Relaxed point defects in OZr6Au2 (I4/mmm)

Each is one defect in a periodic cell, named by the atoms that it adds and removes. Nearby atoms may have rearranged, and its site needn't be the most stable one. Unless it was free, the lattice is the bulk crystal's, which may come from another functional.

One interstitial O atom (Au4O3Zr12), relaxed in r2SCAN with the lattice free:
19
Lattice="4.5337 4.5337 0 4.5466 -4.5466 0 -11.3664 11.3665 -8.4168" pbc="T T T"
Zr -6.881 9.12 -8.382
O -4.591 9.117 -8.382
Zr -9.134 11.373 -8.382
O -6.864 11.39 -8.382
Zr -4.594 11.406 -8.382
O -2.324 11.383 -8.382
Zr -6.848 13.66 -8.382
Zr -2.318 6.843 -6.13
Zr -4.591 9.117 -6.1
Zr -0.051 9.11 -6.053
Zr -2.324 11.383 -6.126
Au -0.028 2.313 -4.174
Au -2.301 4.586 -4.174
Au 2.212 4.553 -4.174
Au -0.061 6.827 -4.174
Zr 2.223 6.837 -2.295
Zr 2.229 2.297 -2.248
Zr -0.044 4.57 -2.218
Zr 4.496 4.563 -2.222
